Relaxed structures: Pm-3m BaZrO3(110) on I-42d CdGeAs2(101)

3 cells of BaZrO3(110) on 2 of CdGeAs2(101), with [1-10] along [010]; the film is strained by +1.3% and +0.5% in the plane and −0.4% along its normal. The learned potential PET-MAD placed the film on the substrate, for up to three pairs of terminations. DFT then relaxed up to 6 Å on each side of the interface, with the rest of the substrate held and the rest of the film rigid, and the same atoms of each slab alone.

The interface (40 As, 21 Ba, 20 Cd, 20 Ge, 63 O and 21 Zr atoms), relaxed in r2SCAN+rVV10:
185
Lattice="5.96 0 0 0 12.7451 0 0 0 61.44" pbc="T T F"
As 0.977 7.256 6.918
Cd 2.906 5.736 7.397
Cd 2.511 8.999 8.189
As 1.268 11.304 8.444
As 4.722 4.447 8.603
Ge 0.043 6.516 9.039
As 1.612 2.264 9.408
Ge 2.651 0.144 9.596
As 4.61 8.47 9.711
Ge 5.907 10.433 10.325
Ge 3.029 4.044 10.363
As 1.523 5.924 10.911
As 4.539 12.382 10.939
Cd 0.113 1.718 11.585
Cd 2.962 7.969 11.704
As 1.303 9.923 12.318
As 4.316 3.532 12.357
Cd 0 5.48 12.992
Cd 2.98 11.852 12.992
As 1.49 1.129 13.801
As 4.47 7.501 13.801
Ge 2.98 2.99 14.309
Ge 0 9.363 14.309
As 1.661 4.932 14.967
As 4.641 11.304 14.967
Ge 0 0.501 15.626
Ge 2.98 6.873 15.626
As 4.47 2.362 16.133
As 1.49 8.735 16.133
Cd 0 4.384 16.943
Cd 2.98 10.756 16.943
As 4.299 6.325 17.601
As 1.319 12.698 17.601
Cd 2.98 1.894 18.26
Cd 0 8.267 18.26
As 1.49 3.916 19.069
As 4.47 10.288 19.069
Ge 2.98 5.777 19.577
Ge 0 12.15 19.577
As 4.641 1.346 20.235
As 1.661 7.719 20.235
Ge 0 3.288 20.894
Ge 2.98 9.66 20.894
As 4.47 5.149 21.401
As 1.49 11.522 21.401
Cd 2.98 0.798 22.211
Cd 0 7.171 22.211
As 1.319 2.74 22.87
As 4.299 9.112 22.87
Cd 2.98 4.681 23.528
Cd 0 11.054 23.528
As 4.47 0.33 24.337
As 1.49 6.703 24.337
Ge 0 2.192 24.845
Ge 2.98 8.564 24.845
As 4.641 4.133 25.504
As 1.661 10.506 25.504
Ge 0 6.075 26.162
Ge 2.98 12.448 26.162
As 1.49 1.564 26.67
As 4.47 7.937 26.67
Cd 2.98 3.585 27.479
Cd 0 9.958 27.479
As 1.342 5.564 28.1
As 4.262 11.857 28.168
Cd 0.027 0.996 28.769
Cd 3.102 7.375 28.91
As 4.581 3.086 29.467
As 1.545 9.443 29.587
Ge 0.052 4.998 30.064
Ge 2.943 11.383 30.179
As 1.61 0.56 30.8
Ge 5.647 8.882 30.95
As 4.598 6.76 31.079
Ge 3.051 2.53 31.271
As 1.843 4.638 31.699
As 4.241 10.483 32.069
Cd 5.851 12.534 32.699
Cd 0.171 3.179 32.889
As 4.053 1.789 33.322
O 0.755 11.554 34.535
O 1 7.161 34.752
O 1.004 2.852 34.889
Ba 2.213 9.282 35.489
Ba 2.269 5.005 35.559
Ba 2.179 0.75 35.828
O 5.058 5.005 35.787
O 5.06 9.245 35.762
Zr 5.272 2.864 35.947
Zr 5.38 7.123 35.854
Zr 5.303 11.359 35.92
O 5.111 0.732 36.071
O 3.458 7.155 37.046
O 3.461 2.915 37.102
O 3.465 11.318 37.051
O 0.556 11.267 37.431
O 0.471 7.129 37.507
O 0.455 2.898 37.559
O 2.2 0.735 38.725
Zr 2.211 2.898 38.745
Zr 2.232 7.125 38.708
Zr 2.235 11.339 38.747
Ba 5.208 0.755 38.828
O 2.211 5.006 38.772
Ba 5.189 5.016 38.809
O 2.22 9.241 38.805
Ba 5.19 9.208 38.802
O 0.717 2.87 40.225
O 3.697 2.87 40.225
O 0.717 7.119 40.225
O 3.697 7.119 40.225
O 0.717 11.367 40.225
O 3.697 11.367 40.225
Ba 2.207 0.746 41.702
O 5.188 0.746 41.702
Zr 5.188 2.87 41.702
Ba 2.207 4.995 41.702
O 5.188 4.995 41.702
Zr 5.188 7.119 41.702
Ba 2.207 9.243 41.702
O 5.188 9.243 41.702
Zr 5.188 11.367 41.702
O 0.717 2.87 43.179
O 3.697 2.87 43.179
O 0.717 7.119 43.179
O 3.697 7.119 43.179
O 0.717 11.367 43.179
O 3.697 11.367 43.179
O 2.207 0.746 44.656
Ba 5.188 0.746 44.656
Zr 2.207 2.87 44.656
O 2.207 4.995 44.656
Ba 5.188 4.995 44.656
Zr 2.207 7.119 44.656
O 2.207 9.243 44.656
Ba 5.188 9.243 44.656
Zr 2.207 11.367 44.656
O 0.717 2.87 46.133
O 3.697 2.87 46.133
O 0.717 7.119 46.133
O 3.697 7.119 46.133
O 0.717 11.367 46.133
O 3.697 11.367 46.133
Ba 2.207 0.746 47.61
O 5.188 0.746 47.61
Zr 5.188 2.87 47.61
Ba 2.207 4.995 47.61
O 5.188 4.995 47.61
Zr 5.188 7.119 47.61
Ba 2.207 9.243 47.61
O 5.188 9.243 47.61
Zr 5.188 11.367 47.61
O 0.717 2.87 49.087
O 3.697 2.87 49.087
O 0.717 7.119 49.087
O 3.697 7.119 49.087
O 0.717 11.367 49.087
O 3.697 11.367 49.087
Ba 5.195 0.748 50.526
Ba 5.195 4.996 50.526
Ba 5.195 9.244 50.526
O 2.196 0.748 50.576
Zr 2.24 2.873 50.581
O 2.196 4.996 50.576
Zr 2.24 7.121 50.581
O 2.196 9.244 50.576
Zr 2.24 11.37 50.581
O 0.504 2.869 51.829
O 0.504 7.117 51.829
O 0.504 11.366 51.829
O 3.513 2.872 52.206
O 3.513 7.12 52.206
O 3.513 11.368 52.206
Zr 5.405 2.872 53.477
Zr 5.405 7.121 53.477
Zr 5.405 11.369 53.477
Ba 2.247 0.75 53.573
O 5.037 0.748 53.577
Ba 2.247 4.998 53.573
O 5.037 4.996 53.577
Ba 2.247 9.246 53.573
O 5.037 9.245 53.577
O 1.037 2.871 54.549
O 1.037 7.119 54.549
O 1.037 11.367 54.549

The strained slab of Pm-3m BaZrO3(110) alone (21 Ba, 63 O and 21 Zr atoms), relaxed in r2SCAN+rVV10:
105
Lattice="5.96 0 0 0 12.7451 0 0 0 33.6" pbc="T T F"
O 1.023 2.856 6.911
O 1.023 7.105 6.911
O 1.023 11.353 6.911
Ba 2.246 0.733 7.873
O 5.045 0.732 7.901
Ba 2.246 4.981 7.873
O 5.044 4.981 7.9
Ba 2.246 9.229 7.873
O 5.044 9.229 7.901
Zr 5.4 2.857 7.992
Zr 5.4 7.105 7.992
Zr 5.4 11.353 7.992
O 3.511 2.856 9.249
O 3.511 7.104 9.249
O 3.511 11.353 9.249
O 0.507 2.857 9.636
O 0.507 7.104 9.636
O 0.507 11.352 9.636
O 2.203 0.732 10.885
Ba 5.202 0.732 10.933
Zr 2.244 2.856 10.879
O 2.204 4.98 10.886
Ba 5.202 4.981 10.934
Zr 2.244 7.105 10.879
O 2.203 9.229 10.885
Ba 5.202 9.229 10.933
Zr 2.244 11.353 10.879
O 0.723 2.856 12.37
O 3.703 2.856 12.37
O 0.723 7.104 12.37
O 3.703 7.104 12.37
O 0.723 11.352 12.37
O 3.703 11.352 12.37
Ba 2.213 0.732 13.847
O 5.193 0.732 13.847
Zr 5.193 2.856 13.847
Ba 2.213 4.98 13.847
O 5.193 4.98 13.847
Zr 5.193 7.104 13.847
Ba 2.213 9.228 13.847
O 5.193 9.228 13.847
Zr 5.193 11.352 13.847
O 0.723 2.856 15.324
O 3.703 2.856 15.324
O 0.723 7.104 15.324
O 3.703 7.104 15.324
O 0.723 11.352 15.324
O 3.703 11.352 15.324
O 2.213 0.732 16.801
Ba 5.193 0.732 16.801
Zr 2.213 2.856 16.801
O 2.213 4.98 16.801
Ba 5.193 4.98 16.801
Zr 2.213 7.104 16.801
O 2.213 9.228 16.801
Ba 5.193 9.228 16.801
Zr 2.213 11.352 16.801
O 0.723 2.856 18.278
O 3.703 2.856 18.278
O 0.723 7.104 18.278
O 3.703 7.104 18.278
O 0.723 11.352 18.278
O 3.703 11.352 18.278
Ba 2.213 0.732 19.755
O 5.193 0.732 19.755
Zr 5.193 2.856 19.755
Ba 2.213 4.98 19.755
O 5.193 4.98 19.755
Zr 5.193 7.104 19.755
Ba 2.213 9.228 19.755
O 5.193 9.228 19.755
Zr 5.193 11.352 19.755
O 0.723 2.856 21.232
O 3.703 2.856 21.232
O 0.723 7.104 21.232
O 3.703 7.104 21.232
O 0.723 11.352 21.232
O 3.703 11.352 21.232
O 2.202 0.733 22.721
Ba 5.201 0.733 22.671
Zr 2.246 2.858 22.726
O 2.202 4.981 22.721
Ba 5.201 4.981 22.671
Zr 2.246 7.107 22.726
O 2.202 9.23 22.721
Ba 5.201 9.23 22.671
Zr 2.246 11.355 22.726
O 0.51 2.855 23.974
O 0.51 7.103 23.974
O 0.51 11.351 23.974
O 3.518 2.857 24.35
O 3.518 7.105 24.35
O 3.518 11.354 24.35
Zr 5.411 2.858 25.622
Zr 5.411 7.106 25.622
Zr 5.411 11.354 25.622
Ba 2.253 0.735 25.718
O 5.043 0.734 25.722
Ba 2.253 4.984 25.718
O 5.043 4.982 25.722
Ba 2.253 9.232 25.718
O 5.043 9.23 25.722
O 1.043 2.856 26.694
O 1.043 7.104 26.694
O 1.043 11.353 26.694
